Relaxed structures from a DFT study of an adlayer of atomic C on Al-terminated NiAl(100)

They can include metastable forms and reference structures, such as a clean host or a free molecule. Learned potentials proposed many of the starting structures, and made any amorphous part.

A slab (Al48C8Ni36), relaxed in rev-vdW-DF2 with the first 48 atoms held:
92
Lattice="10.3862 0 0 -3.9947 9.5872 0 0 0 22.5" pbc="T T F"
Al 1.997 0.4 6
Al 5.992 1.198 6
Al -0.399 1.997 6
Al 3.595 2.796 6
Al 7.59 3.595 6
Al 1.198 4.394 6
Al 5.193 5.193 6
Al -1.198 5.992 6
Al 2.796 6.791 6
Al 6.791 7.59 6
Al 0.399 8.389 6
Al 4.394 9.188 6
Ni 0 0 7.44
Ni 3.995 0.799 7.44
Ni 7.989 1.598 7.44
Ni 1.598 2.397 7.44
Ni 5.593 3.196 7.44
Ni -0.799 3.995 7.44
Ni 3.196 4.794 7.44
Ni 7.19 5.593 7.44
Ni 0.799 6.392 7.44
Ni 4.794 7.19 7.44
Ni -1.598 7.989 7.44
Ni 2.397 8.788 7.44
Al 1.997 0.4 8.881
Al 5.992 1.198 8.881
Al -0.399 1.997 8.881
Al 3.595 2.796 8.881
Al 7.59 3.595 8.881
Al 1.198 4.394 8.881
Al 5.193 5.193 8.881
Al -1.198 5.992 8.881
Al 2.796 6.791 8.881
Al 6.791 7.59 8.881
Al 0.399 8.389 8.881
Al 4.394 9.188 8.881
Ni 0 0 10.321
Ni 3.995 0.799 10.321
Ni 7.989 1.598 10.321
Ni 1.598 2.397 10.321
Ni 5.593 3.196 10.321
Ni -0.799 3.995 10.321
Ni 3.196 4.794 10.321
Ni 7.19 5.593 10.321
Ni 0.799 6.392 10.321
Ni 4.794 7.19 10.321
Ni -1.598 7.989 10.321
Ni 2.397 8.788 10.321
Al 1.993 0.404 11.725
Al 5.993 1.217 11.744
Al -0.39 1.976 11.716
Al 3.575 2.792 11.73
Al 7.561 3.609 11.747
Al 1.199 4.394 11.711
Al 5.223 5.179 11.747
Al -1.179 5.997 11.73
Al 2.787 6.812 11.717
Al 6.789 7.571 11.744
Al 0.404 8.385 11.725
Al 4.394 9.188 11.742
Ni 8.054 1.661 13.084
Ni 1.56 2.434 13.079
Ni 5.5 3.149 13.131
Ni -0.807 3.97 13.106
Ni 3.205 4.818 13.107
Ni 7.284 5.638 13.131
Ni 0.836 6.354 13.079
Ni 4.729 7.128 13.085
Ni 2.384 8.854 13.066
Ni 6.405 9.522 13.066
Ni 3.934 0.757 13.175
Ni -1.537 8.031 13.175
Al 1.981 0.457 14.735
Al 3.521 2.821 14.69
Al 1.2 4.395 14.662
Al -1.123 5.969 14.691
Al 0.417 8.333 14.734
Al 7.47 3.662 14.943
Al 5.312 5.126 14.944
Al 4.394 9.189 14.896
Al 6.242 1.365 15
Al -0.239 1.763 15.039
Al 2.636 7.027 15.041
Al 6.539 7.424 15.001
C 8.219 1.848 15.083
C 4.564 6.94 15.083
C 2.286 9.017 15.071
C -3.883 9.36 15.07
C 1.615 2.481 15.194
C 5.41 3.16 15.206
C 7.375 5.628 15.206
C 0.783 6.308 15.195

A slab (Al48C8Ni36), relaxed in rev-vdW-DF2 with the first 48 atoms held:
92
Lattice="10.3862 0 0 -3.9947 9.5872 0 0 0 22.5" pbc="T T F"
Al 1.997 0.4 6
Al 5.992 1.198 6
Al -0.399 1.997 6
Al 3.595 2.796 6
Al 7.59 3.595 6
Al 1.198 4.394 6
Al 5.193 5.193 6
Al -1.198 5.992 6
Al 2.796 6.791 6
Al 6.791 7.59 6
Al 0.399 8.389 6
Al 4.394 9.188 6
Ni 0 0 7.44
Ni 3.995 0.799 7.44
Ni 7.989 1.598 7.44
Ni 1.598 2.397 7.44
Ni 5.593 3.196 7.44
Ni -0.799 3.995 7.44
Ni 3.196 4.794 7.44
Ni 7.19 5.593 7.44
Ni 0.799 6.392 7.44
Ni 4.794 7.19 7.44
Ni -1.598 7.989 7.44
Ni 2.397 8.788 7.44
Al 1.997 0.4 8.881
Al 5.992 1.198 8.881
Al -0.399 1.997 8.881
Al 3.595 2.796 8.881
Al 7.59 3.595 8.881
Al 1.198 4.394 8.881
Al 5.193 5.193 8.881
Al -1.198 5.992 8.881
Al 2.796 6.791 8.881
Al 6.791 7.59 8.881
Al 0.399 8.389 8.881
Al 4.394 9.188 8.881
Ni 0 0 10.321
Ni 3.995 0.799 10.321
Ni 7.989 1.598 10.321
Ni 1.598 2.397 10.321
Ni 5.593 3.196 10.321
Ni -0.799 3.995 10.321
Ni 3.196 4.794 10.321
Ni 7.19 5.593 10.321
Ni 0.799 6.392 10.321
Ni 4.794 7.19 10.321
Ni -1.598 7.989 10.321
Ni 2.397 8.788 10.321
Al 1.987 0.401 11.717
Al 5.978 1.233 11.721
Al -0.386 1.984 11.717
Al 3.576 2.776 11.712
Al 1.133 4.385 11.739
Al 5.235 5.189 11.739
Al 2.802 6.824 11.718
Al 6.801 7.583 11.745
Al 0.421 8.392 11.721
Al 4.419 9.174 11.713
Al 7.56 3.637 11.766
Al -1.175 5.959 11.777
Ni 8.023 1.603 13.037
Ni 3.173 4.77 13.015
Ni 1.574 2.418 13.074
Ni 5.502 3.162 13.101
Ni 0.872 6.401 13.078
Ni 4.754 7.133 13.078
Ni 2.434 8.93 13.069
Ni 6.408 9.534 13.079
Ni 3.921 0.759 13.162
Ni 7.274 5.722 13.198
Ni -1.505 8.046 13.155
Ni -0.961 3.781 13.336
Al 1.963 0.474 14.709
Al 3.576 2.772 14.685
Al 1.401 4.458 14.667
Al 4.865 5.13 14.7
Al -0.964 5.992 14.703
Al 0.509 8.471 14.71
C 8.439 2.501 14.772
Al 4.451 9.056 14.761
Al 6.425 1.551 14.892
Al -0.185 1.831 15.133
Al 2.679 7.164 15.147
C 2.405 9.188 15.105
C 6.452 9.438 15.1
C 1.669 2.512 15.181
C 5.433 3.27 15.219
Al 7.3 4.013 15.176
C 7.585 5.916 15.243
C 0.888 6.403 15.174
C 4.583 7.003 15.151
Al 6.488 7.475 15.236

A slab (Al48C8Ni36), relaxed in rev-vdW-DF2 with the first 48 atoms held:
92
Lattice="10.3862 0 0 -3.9947 9.5872 0 0 0 22.5" pbc="T T F"
Al 1.997 0.4 6
Al 5.992 1.198 6
Al -0.399 1.997 6
Al 3.595 2.796 6
Al 7.59 3.595 6
Al 1.198 4.394 6
Al 5.193 5.193 6
Al -1.198 5.992 6
Al 2.796 6.791 6
Al 6.791 7.59 6
Al 0.399 8.389 6
Al 4.394 9.188 6
Ni 0 0 7.44
Ni 3.995 0.799 7.44
Ni 7.989 1.598 7.44
Ni 1.598 2.397 7.44
Ni 5.593 3.196 7.44
Ni -0.799 3.995 7.44
Ni 3.196 4.794 7.44
Ni 7.19 5.593 7.44
Ni 0.799 6.392 7.44
Ni 4.794 7.19 7.44
Ni -1.598 7.989 7.44
Ni 2.397 8.788 7.44
Al 1.997 0.4 8.881
Al 5.992 1.198 8.881
Al -0.399 1.997 8.881
Al 3.595 2.796 8.881
Al 7.59 3.595 8.881
Al 1.198 4.394 8.881
Al 5.193 5.193 8.881
Al -1.198 5.992 8.881
Al 2.796 6.791 8.881
Al 6.791 7.59 8.881
Al 0.399 8.389 8.881
Al 4.394 9.188 8.881
Ni 0 0 10.321
Ni 3.995 0.799 10.321
Ni 7.989 1.598 10.321
Ni 1.598 2.397 10.321
Ni 5.593 3.196 10.321
Ni -0.799 3.995 10.321
Ni 3.196 4.794 10.321
Ni 7.19 5.593 10.321
Ni 0.799 6.392 10.321
Ni 4.794 7.19 10.321
Ni -1.598 7.989 10.321
Ni 2.397 8.788 10.321
Al 2.013 0.416 11.728
Al 5.985 1.22 11.743
Al -0.392 1.976 11.742
Al 3.58 2.779 11.728
Al 7.567 3.594 11.742
Al 1.181 4.39 11.719
Al 5.203 5.214 11.728
Al -1.195 5.975 11.719
Al 2.792 6.809 11.719
Al 6.781 7.569 11.728
Al 0.417 8.392 11.719
Al 4.417 9.19 11.742
Ni 0.798 6.39 13.037
Ni 3.996 0.728 13.11
Ni 7.99 1.599 13.106
Ni 1.6 2.465 13.109
Ni 5.503 3.256 13.068
Ni 3.178 4.806 13.093
Ni 7.254 5.621 13.11
Ni 4.728 7.164 13.11
Ni -1.581 7.978 13.095
Ni -3.905 9.528 13.067
Ni -0.846 3.924 13.166
Ni 2.444 8.859 13.167
Al 1.124 4.452 14.687
Al -1.115 5.943 14.688
Al 2.711 6.836 14.687
Al 0.475 8.328 14.688
Al 5.942 1.321 14.883
Al -0.342 1.872 14.885
Al 7.453 3.599 14.885
Al 4.527 9.188 14.883
Al 2.028 0.571 14.971
Al 3.571 2.616 14.976
Al 5.342 5.287 14.971
Al 6.637 7.498 14.976
C 7.994 1.604 15.138
C 5.378 3.34 15.059
C -3.779 9.445 15.058
C 4.02 0.601 15.177
C 1.58 2.593 15.174
C 7.379 5.65 15.175
C 0.798 6.389 15.206
C 4.602 7.136 15.176

A slab (Al48C9Ni36), relaxed in rev-vdW-DF2 with the first 48 atoms held:
93
Lattice="10.3862 0 0 -3.9947 9.5872 0 0 0 22.5" pbc="T T F"
Al 1.997 0.4 6
Al 5.992 1.198 6
Al -0.399 1.997 6
Al 3.595 2.796 6
Al 7.59 3.595 6
Al 1.198 4.394 6
Al 5.193 5.193 6
Al -1.198 5.992 6
Al 2.796 6.791 6
Al 6.791 7.59 6
Al 0.399 8.389 6
Al 4.394 9.188 6
Ni 0 0 7.44
Ni 3.995 0.799 7.44
Ni 7.989 1.598 7.44
Ni 1.598 2.397 7.44
Ni 5.593 3.196 7.44
Ni -0.799 3.995 7.44
Ni 3.196 4.794 7.44
Ni 7.19 5.593 7.44
Ni 0.799 6.392 7.44
Ni 4.794 7.19 7.44
Ni -1.598 7.989 7.44
Ni 2.397 8.788 7.44
Al 1.997 0.4 8.881
Al 5.992 1.198 8.881
Al -0.399 1.997 8.881
Al 3.595 2.796 8.881
Al 7.59 3.595 8.881
Al 1.198 4.394 8.881
Al 5.193 5.193 8.881
Al -1.198 5.992 8.881
Al 2.796 6.791 8.881
Al 6.791 7.59 8.881
Al 0.399 8.389 8.881
Al 4.394 9.188 8.881
Ni 0 0 10.321
Ni 3.995 0.799 10.321
Ni 7.989 1.598 10.321
Ni 1.598 2.397 10.321
Ni 5.593 3.196 10.321
Ni -0.799 3.995 10.321
Ni 3.196 4.794 10.321
Ni 7.19 5.593 10.321
Ni 0.799 6.392 10.321
Ni 4.794 7.19 10.321
Ni -1.598 7.989 10.321
Ni 2.397 8.788 10.321
Al 1.991 0.383 11.723
Al 5.995 1.162 11.73
Al 3.56 2.785 11.73
Al 7.644 3.624 11.739
Al 1.232 4.338 11.741
Al 5.199 5.254 11.739
Al -1.224 6.001 11.717
Al 6.809 7.57 11.717
Al 0.387 8.377 11.723
Al 4.33 9.198 11.74
Al -0.425 2.029 11.762
Al 2.835 6.78 11.762
Ni 5.617 3.231 13.032
Ni 0.769 6.318 12.984
Ni 6.334 9.53 12.984
Ni 3.996 0.802 13.06
Ni 7.962 1.658 13.089
Ni 3.262 4.791 13.087
Ni 7.195 5.598 13.115
Ni -1.578 8.018 13.101
Ni 1.505 2.251 13.166
Ni -0.681 4.158 13.234
Ni 4.899 7.363 13.235
Ni 2.299 8.647 13.165
Al 5.961 1.381 14.638
Al 3.775 2.838 14.636
Al 7.53 3.581 14.693
Al 5.203 5.132 14.693
C 0.327 5.339 14.68
C 5.6 8.748 14.68
Al 9.743 1.273 14.918
Al 2.222 6.287 14.918
Al -1.358 6.116 15.024
Al 6.966 7.49 15.019
Al 2.261 0.476 15.102
C -1.531 8.091 15.128
Al 0.368 8.661 15.092
C 4.15 1.032 15.178
C 7.826 1.65 15.202
C 1.104 1.987 15.195
Al 1.399 3.855 15.213
C 3.307 4.662 15.201
C 7.115 5.479 15.215
C 2.208 8.175 15.194
Al 3.819 9.166 15.214

A slab (Al48C9Ni36), relaxed in rev-vdW-DF2 with the first 48 atoms held:
93
Lattice="10.3862 0 0 -3.9947 9.5872 0 0 0 22.5" pbc="T T F"
Al 1.997 0.4 6
Al 5.992 1.198 6
Al -0.399 1.997 6
Al 3.595 2.796 6
Al 7.59 3.595 6
Al 1.198 4.394 6
Al 5.193 5.193 6
Al -1.198 5.992 6
Al 2.796 6.791 6
Al 6.791 7.59 6
Al 0.399 8.389 6
Al 4.394 9.188 6
Ni 0 0 7.44
Ni 3.995 0.799 7.44
Ni 7.989 1.598 7.44
Ni 1.598 2.397 7.44
Ni 5.593 3.196 7.44
Ni -0.799 3.995 7.44
Ni 3.196 4.794 7.44
Ni 7.19 5.593 7.44
Ni 0.799 6.392 7.44
Ni 4.794 7.19 7.44
Ni -1.598 7.989 7.44
Ni 2.397 8.788 7.44
Al 1.997 0.4 8.881
Al 5.992 1.198 8.881
Al -0.399 1.997 8.881
Al 3.595 2.796 8.881
Al 7.59 3.595 8.881
Al 1.198 4.394 8.881
Al 5.193 5.193 8.881
Al -1.198 5.992 8.881
Al 2.796 6.791 8.881
Al 6.791 7.59 8.881
Al 0.399 8.389 8.881
Al 4.394 9.188 8.881
Ni 0 0 10.321
Ni 3.995 0.799 10.321
Ni 7.989 1.598 10.321
Ni 1.598 2.397 10.321
Ni 5.593 3.196 10.321
Ni -0.799 3.995 10.321
Ni 3.196 4.794 10.321
Ni 7.19 5.593 10.321
Ni 0.799 6.392 10.321
Ni 4.794 7.19 10.321
Ni -1.598 7.989 10.321
Ni 2.397 8.788 10.321
Al 2.004 0.36 11.732
Al 6.013 1.183 11.726
Al -0.439 1.989 11.732
Al 3.565 2.792 11.709
Al 7.586 3.609 11.74
Al 1.206 4.364 11.709
Al 5.178 5.234 11.738
Al -1.221 6.006 11.726
Al 2.84 6.793 11.738
Al 0.414 8.39 11.74
Al 6.827 7.579 11.751
Al 4.37 9.216 11.75
Ni 1.526 2.288 13.047
Ni 4.04 0.863 13.066
Ni 7.946 1.681 13.132
Ni 5.527 3.206 13.061
Ni -0.757 4.061 13.066
Ni 3.173 4.76 13.09
Ni 7.14 5.535 13.136
Ni 0.834 6.335 13.061
Ni -1.504 7.981 13.132
Ni 2.363 8.719 13.137
Ni 6.363 9.545 13.123
Ni 4.892 7.338 13.235
C 5.679 8.52 14.641
Al 6.059 1.163 14.739
Al 5.1 5.171 14.653
Al -1.259 6.039 14.74
Al 2.813 6.696 14.653
Al -0.515 2.193 14.849
Al 2.224 0.368 14.85
Al 3.377 2.788 14.93
Al 1.276 4.188 14.933
C 4.177 1.055 15.111
C 1.415 2.123 15.056
Al 7.82 3.735 15.145
C -0.632 4.262 15.11
Al 0.44 8.655 15.146
C 7.913 1.761 15.198
C 3.19 4.785 15.206
C 6.958 5.454 15.21
Al 7.06 7.4 15.242
C -1.417 7.982 15.198
C 2.359 8.519 15.211
Al 4.115 9.363 15.242

A slab (Al48C9Ni36), relaxed in rev-vdW-DF2 with the first 48 atoms held:
93
Lattice="10.3862 0 0 -3.9947 9.5872 0 0 0 22.5" pbc="T T F"
Al 1.997 0.4 6
Al 5.992 1.198 6
Al -0.399 1.997 6
Al 3.595 2.796 6
Al 7.59 3.595 6
Al 1.198 4.394 6
Al 5.193 5.193 6
Al -1.198 5.992 6
Al 2.796 6.791 6
Al 6.791 7.59 6
Al 0.399 8.389 6
Al 4.394 9.188 6
Ni 0 0 7.44
Ni 3.995 0.799 7.44
Ni 7.989 1.598 7.44
Ni 1.598 2.397 7.44
Ni 5.593 3.196 7.44
Ni -0.799 3.995 7.44
Ni 3.196 4.794 7.44
Ni 7.19 5.593 7.44
Ni 0.799 6.392 7.44
Ni 4.794 7.19 7.44
Ni -1.598 7.989 7.44
Ni 2.397 8.788 7.44
Al 1.997 0.4 8.881
Al 5.992 1.198 8.881
Al -0.399 1.997 8.881
Al 3.595 2.796 8.881
Al 7.59 3.595 8.881
Al 1.198 4.394 8.881
Al 5.193 5.193 8.881
Al -1.198 5.992 8.881
Al 2.796 6.791 8.881
Al 6.791 7.59 8.881
Al 0.399 8.389 8.881
Al 4.394 9.188 8.881
Ni 0 0 10.321
Ni 3.995 0.799 10.321
Ni 7.989 1.598 10.321
Ni 1.598 2.397 10.321
Ni 5.593 3.196 10.321
Ni -0.799 3.995 10.321
Ni 3.196 4.794 10.321
Ni 7.19 5.593 10.321
Ni 0.799 6.392 10.321
Ni 4.794 7.19 10.321
Ni -1.598 7.989 10.321
Ni 2.397 8.788 10.321
Al 1.977 0.419 11.732
Al 6.012 1.179 11.732
Al -0.374 1.986 11.732
Al 3.57 2.807 11.732
Al 7.57 3.614 11.731
Al 1.218 4.375 11.732
Al 5.218 5.182 11.732
Al -1.224 6.003 11.732
Al 2.776 6.81 11.732
Al 6.811 7.571 11.731
Al 0.425 8.378 11.732
Al 4.369 9.199 11.732
Ni 3.995 0.798 13.092
Ni 8.053 1.693 13.074
Ni 1.598 2.397 13.141
Ni 5.529 3.1 13.074
Ni -0.799 3.994 13.092
Ni 3.259 4.889 13.074
Ni 7.191 5.592 13.141
Ni 0.735 6.296 13.075
Ni 4.795 7.19 13.092
Ni -1.534 8.085 13.074
Ni 2.397 8.788 13.141
Ni 6.328 9.492 13.075
Al 1.779 0.404 14.917
Al 6.21 1.196 14.915
Al -0.312 1.8 14.914
Al 3.508 2.997 14.917
Al 7.372 3.6 14.916
Al 1.415 4.391 14.916
Al 5.28 4.995 14.915
Al -1.285 6.192 14.914
Al 2.579 6.796 14.915
Al 7.008 7.587 14.915
Al 0.487 8.191 14.918
Al 4.308 9.389 14.916
C 8.167 1.866 15.098
C 5.415 2.93 15.098
C 3.373 5.061 15.098
C 0.622 6.127 15.1
C -1.42 8.258 15.097
C 6.214 9.322 15.099
C 1.598 2.398 15.192
C 7.191 5.594 15.192
C 2.397 8.79 15.192

A slab (Al48C9Ni36), relaxed in rev-vdW-DF2 with the first 48 atoms held:
93
Lattice="10.3862 0 0 -3.9947 9.5872 0 0 0 22.5" pbc="T T F"
Al 1.997 0.4 6
Al 5.992 1.198 6
Al -0.399 1.997 6
Al 3.595 2.796 6
Al 7.59 3.595 6
Al 1.198 4.394 6
Al 5.193 5.193 6
Al -1.198 5.992 6
Al 2.796 6.791 6
Al 6.791 7.59 6
Al 0.399 8.389 6
Al 4.394 9.188 6
Ni 0 0 7.44
Ni 3.995 0.799 7.44
Ni 7.989 1.598 7.44
Ni 1.598 2.397 7.44
Ni 5.593 3.196 7.44
Ni -0.799 3.995 7.44
Ni 3.196 4.794 7.44
Ni 7.19 5.593 7.44
Ni 0.799 6.392 7.44
Ni 4.794 7.19 7.44
Ni -1.598 7.989 7.44
Ni 2.397 8.788 7.44
Al 1.997 0.4 8.881
Al 5.992 1.198 8.881
Al -0.399 1.997 8.881
Al 3.595 2.796 8.881
Al 7.59 3.595 8.881
Al 1.198 4.394 8.881
Al 5.193 5.193 8.881
Al -1.198 5.992 8.881
Al 2.796 6.791 8.881
Al 6.791 7.59 8.881
Al 0.399 8.389 8.881
Al 4.394 9.188 8.881
Ni 0 0 10.321
Ni 3.995 0.799 10.321
Ni 7.989 1.598 10.321
Ni 1.598 2.397 10.321
Ni 5.593 3.196 10.321
Ni -0.799 3.995 10.321
Ni 3.196 4.794 10.321
Ni 7.19 5.593 10.321
Ni 0.799 6.392 10.321
Ni 4.794 7.19 10.321
Ni -1.598 7.989 10.321
Ni 2.397 8.788 10.321
Al 2.004 0.402 11.732
Al 3.587 2.781 11.73
Al 1.161 4.37 11.714
Al 5.204 5.207 11.73
Al -1.205 5.945 11.717
Al 2.804 6.835 11.714
Al 6.792 7.583 11.732
Al 0.44 8.412 11.717
Al 5.977 1.239 11.751
Al -0.405 1.941 11.753
Al 7.547 3.594 11.752
Al 4.443 9.215 11.753
Ni 0.79 6.398 12.998
Ni -1.532 7.945 13.044
Ni 3.954 0.75 13.127
Ni 1.585 2.408 13.087
Ni 5.51 3.251 13.118
Ni 3.16 4.816 13.057
Ni 7.219 5.65 13.129
Ni 4.779 7.199 13.087
Ni -0.893 3.854 13.167
Ni 2.49 8.929 13.167
Ni -3.871 9.505 13.155
Ni 7.953 1.623 13.262
C 7.133 0.443 14.642
C 8.725 2.833 14.643
Al 1.245 4.46 14.635
Al -1.06 5.931 14.646
Al 2.753 6.725 14.634
Al 0.505 8.287 14.646
Al 3.512 2.866 14.745
Al 5.089 5.241 14.741
Al 2.026 0.617 15.092
Al -0.136 1.842 15.088
Al 6.599 7.479 15.097
Al 4.64 9.004 15.088
C 3.91 0.478 15.178
Al 5.612 1.403 15.201
C 1.64 2.623 15.205
C 5.363 3.349 15.23
Al 7.254 3.871 15.202
C 7.46 5.797 15.18
C 0.828 6.374 15.163
C 4.601 7.064 15.206
C -3.788 9.449 15.192

A slab (Al48C10Ni36), relaxed in rev-vdW-DF2 with the first 48 atoms held:
94
Lattice="10.3862 0 0 -3.9947 9.5872 0 0 0 22.5" pbc="T T F"
Al 1.997 0.4 6
Al 5.992 1.198 6
Al -0.399 1.997 6
Al 3.595 2.796 6
Al 7.59 3.595 6
Al 1.198 4.394 6
Al 5.193 5.193 6
Al -1.198 5.992 6
Al 2.796 6.791 6
Al 6.791 7.59 6
Al 0.399 8.389 6
Al 4.394 9.188 6
Ni 0 0 7.44
Ni 3.995 0.799 7.44
Ni 7.989 1.598 7.44
Ni 1.598 2.397 7.44
Ni 5.593 3.196 7.44
Ni -0.799 3.995 7.44
Ni 3.196 4.794 7.44
Ni 7.19 5.593 7.44
Ni 0.799 6.392 7.44
Ni 4.794 7.19 7.44
Ni -1.598 7.989 7.44
Ni 2.397 8.788 7.44
Al 1.997 0.4 8.881
Al 5.992 1.198 8.881
Al -0.399 1.997 8.881
Al 3.595 2.796 8.881
Al 7.59 3.595 8.881
Al 1.198 4.394 8.881
Al 5.193 5.193 8.881
Al -1.198 5.992 8.881
Al 2.796 6.791 8.881
Al 6.791 7.59 8.881
Al 0.399 8.389 8.881
Al 4.394 9.188 8.881
Ni 0 0 10.321
Ni 3.995 0.799 10.321
Ni 7.989 1.598 10.321
Ni 1.598 2.397 10.321
Ni 5.593 3.196 10.321
Ni -0.799 3.995 10.321
Ni 3.196 4.794 10.321
Ni 7.19 5.593 10.321
Ni 0.799 6.392 10.321
Ni 4.794 7.19 10.321
Ni -1.598 7.989 10.321
Ni 2.397 8.788 10.321
Al 2.055 0.403 11.744
Al -0.419 2.052 11.744
Al 3.594 2.805 11.723
Al 1.207 4.397 11.723
Al 5.167 5.229 11.729
Al 2.839 6.781 11.729
Al 6.011 1.166 11.769
Al 7.646 3.595 11.752
Al -1.235 5.997 11.77
Al 6.797 7.51 11.756
Al 0.377 8.441 11.752
Al 4.318 9.163 11.757
Ni 6.379 9.568 12.854
Ni 5.631 3.263 12.974
Ni 0.847 6.453 12.973
Ni 7.972 1.568 13.114
Ni 1.597 2.397 13.067
Ni 3.163 4.745 13.102
Ni -1.62 7.963 13.114
Ni 4.083 0.931 13.168
Ni -0.709 4.127 13.169
Ni 7.065 5.45 13.247
Ni 4.8 7.199 13.172
Ni 2.314 8.62 13.246
C 6.353 4.064 14.666
C 1.309 7.428 14.664
C 6.281 9.421 14.706
Al 1.775 0.28 14.833
Al -0.424 1.746 14.83
Al 6.154 1.974 14.943
Al -0.544 6.439 14.941
Al 6.781 7.57 14.933
Al 4.38 9.171 14.932
C 1.441 2.161 15.14
Al 3.306 2.684 15.087
Al 1.206 4.083 15.097
C 3.09 4.635 15.125
Al 4.961 5.243 15.057
Al 2.932 6.596 15.058
C 4.45 1.173 15.207
C 8.025 1.579 15.206
Al 8.121 3.618 15.181
C -0.628 4.559 15.207
C -1.628 8.014 15.207
Al 0.217 8.887 15.182
C 4.791 7.187 15.296

A slab (Al48C10Ni36), relaxed in rev-vdW-DF2 with the first 48 atoms held:
94
Lattice="10.3862 0 0 -3.9947 9.5872 0 0 0 22.5" pbc="T T F"
Al 1.997 0.4 6
Al 5.992 1.198 6
Al -0.399 1.997 6
Al 3.595 2.796 6
Al 7.59 3.595 6
Al 1.198 4.394 6
Al 5.193 5.193 6
Al -1.198 5.992 6
Al 2.796 6.791 6
Al 6.791 7.59 6
Al 0.399 8.389 6
Al 4.394 9.188 6
Ni 0 0 7.44
Ni 3.995 0.799 7.44
Ni 7.989 1.598 7.44
Ni 1.598 2.397 7.44
Ni 5.593 3.196 7.44
Ni -0.799 3.995 7.44
Ni 3.196 4.794 7.44
Ni 7.19 5.593 7.44
Ni 0.799 6.392 7.44
Ni 4.794 7.19 7.44
Ni -1.598 7.989 7.44
Ni 2.397 8.788 7.44
Al 1.997 0.4 8.881
Al 5.992 1.198 8.881
Al -0.399 1.997 8.881
Al 3.595 2.796 8.881
Al 7.59 3.595 8.881
Al 1.198 4.394 8.881
Al 5.193 5.193 8.881
Al -1.198 5.992 8.881
Al 2.796 6.791 8.881
Al 6.791 7.59 8.881
Al 0.399 8.389 8.881
Al 4.394 9.188 8.881
Ni 0 0 10.321
Ni 3.995 0.799 10.321
Ni 7.989 1.598 10.321
Ni 1.598 2.397 10.321
Ni 5.593 3.196 10.321
Ni -0.799 3.995 10.321
Ni 3.196 4.794 10.321
Ni 7.19 5.593 10.321
Ni 0.799 6.392 10.321
Ni 4.794 7.19 10.321
Ni -1.598 7.989 10.321
Ni 2.397 8.788 10.321
Al 2.043 0.383 11.731
Al 5.992 1.208 11.733
Al -0.432 2.033 11.732
Al 3.626 2.761 11.732
Al 7.59 3.585 11.733
Al 1.154 4.409 11.732
Al 5.176 5.207 11.733
Al -1.19 5.996 11.733
Al 2.815 6.78 11.733
Al 6.773 7.601 11.734
Al 0.39 8.385 11.733
Al 4.411 9.175 11.734
Ni 0.055 0.082 13.04
Ni 3.143 4.714 13.04
Ni 4.073 0.747 13.115
Ni 7.943 1.522 13.097
Ni 1.596 2.394 13.055
Ni 5.637 3.273 13.095
Ni -0.877 4.047 13.115
Ni 7.167 5.606 13.085
Ni 0.853 6.462 13.095
Ni 4.794 7.191 13.149
Ni -1.65 7.918 13.097
Ni 2.419 8.772 13.085
Al 4.973 5.18 14.935
Al 2.87 6.583 14.934
Al 6.724 7.801 14.929
Al 4.614 9.207 14.926
C 0.145 0.217 15.012
Al 2.112 0.351 14.99
Al 5.934 1.429 14.999
Al -0.488 2.084 14.99
C 1.593 2.388 14.959
Al 3.677 2.712 14.976
Al 7.653 3.379 14.987
Al 1.09 4.437 14.977
C 3.054 4.581 15.017
Al -0.963 6.026 14.998
Al 0.176 8.363 14.987
C 7.849 1.357 15.119
C 5.738 3.447 15.114
C 0.975 6.622 15.114
C -1.766 7.766 15.119
C 4.128 0.716 15.156
C -0.926 4.085 15.156
C 4.797 7.194 15.187

A slab (Al48C10Ni36), relaxed in rev-vdW-DF2 with the first 48 atoms held:
94
Lattice="10.3862 0 0 -3.9947 9.5872 0 0 0 22.5" pbc="T T F"
Al 1.997 0.4 6
Al 5.992 1.198 6
Al -0.399 1.997 6
Al 3.595 2.796 6
Al 7.59 3.595 6
Al 1.198 4.394 6
Al 5.193 5.193 6
Al -1.198 5.992 6
Al 2.796 6.791 6
Al 6.791 7.59 6
Al 0.399 8.389 6
Al 4.394 9.188 6
Ni 0 0 7.44
Ni 3.995 0.799 7.44
Ni 7.989 1.598 7.44
Ni 1.598 2.397 7.44
Ni 5.593 3.196 7.44
Ni -0.799 3.995 7.44
Ni 3.196 4.794 7.44
Ni 7.19 5.593 7.44
Ni 0.799 6.392 7.44
Ni 4.794 7.19 7.44
Ni -1.598 7.989 7.44
Ni 2.397 8.788 7.44
Al 1.997 0.4 8.881
Al 5.992 1.198 8.881
Al -0.399 1.997 8.881
Al 3.595 2.796 8.881
Al 7.59 3.595 8.881
Al 1.198 4.394 8.881
Al 5.193 5.193 8.881
Al -1.198 5.992 8.881
Al 2.796 6.791 8.881
Al 6.791 7.59 8.881
Al 0.399 8.389 8.881
Al 4.394 9.188 8.881
Ni 0 0 10.321
Ni 3.995 0.799 10.321
Ni 7.989 1.598 10.321
Ni 1.598 2.397 10.321
Ni 5.593 3.196 10.321
Ni -0.799 3.995 10.321
Ni 3.196 4.794 10.321
Ni 7.19 5.593 10.321
Ni 0.799 6.392 10.321
Ni 4.794 7.19 10.321
Ni -1.598 7.989 10.321
Ni 2.397 8.788 10.321
Al 1.954 0.454 11.731
Al 5.938 1.167 11.75
Al -0.379 2.003 11.735
Al 3.62 2.726 11.713
Al 7.595 3.645 11.72
Al 1.173 4.4 11.702
Al 5.261 5.21 11.748
Al 2.792 6.817 11.741
Al 6.772 7.607 11.748
Al 0.44 8.373 11.74
Al 4.377 9.159 11.729
Al -1.174 6.015 11.764
Ni 3.213 4.743 12.939
Ni -1.572 8.097 12.976
Ni 7.943 1.592 13.05
Ni 5.63 3.165 13.064
Ni -0.797 3.994 13.068
Ni 6.299 9.583 13.106
Ni 1.667 2.507 13.15
Ni 7.262 5.74 13.21
Ni 0.858 6.33 13.171
Ni 4.785 7.192 13.238
Ni 2.401 8.799 13.15
Ni 3.851 0.714 13.27
C 3.854 5.714 14.271
Al 7.606 3.547 14.583
Al 6.111 1.298 14.748
Al -0.645 1.945 14.673
Al 3.862 3 14.67
C -1.193 9.031 14.674
Al 4.347 9.216 14.733
Al 0.536 8.293 14.787
Al -3.088 8.043 14.881
Al 0.971 4.327 15.017
C 10.222 0.108 15.231
Al 1.716 0.904 15.236
C 2.051 2.774 15.216
C -0.939 3.776 15.169
Al -1.125 5.729 15.24
C 7.397 6.153 15.229
C 5.746 3.223 15.272
C 0.774 6.316 15.253
C 4.263 6.379 15.344
C 2.41 9.012 15.282
Al 5.809 5.173 15.613
Al 2.494 7.112 15.696
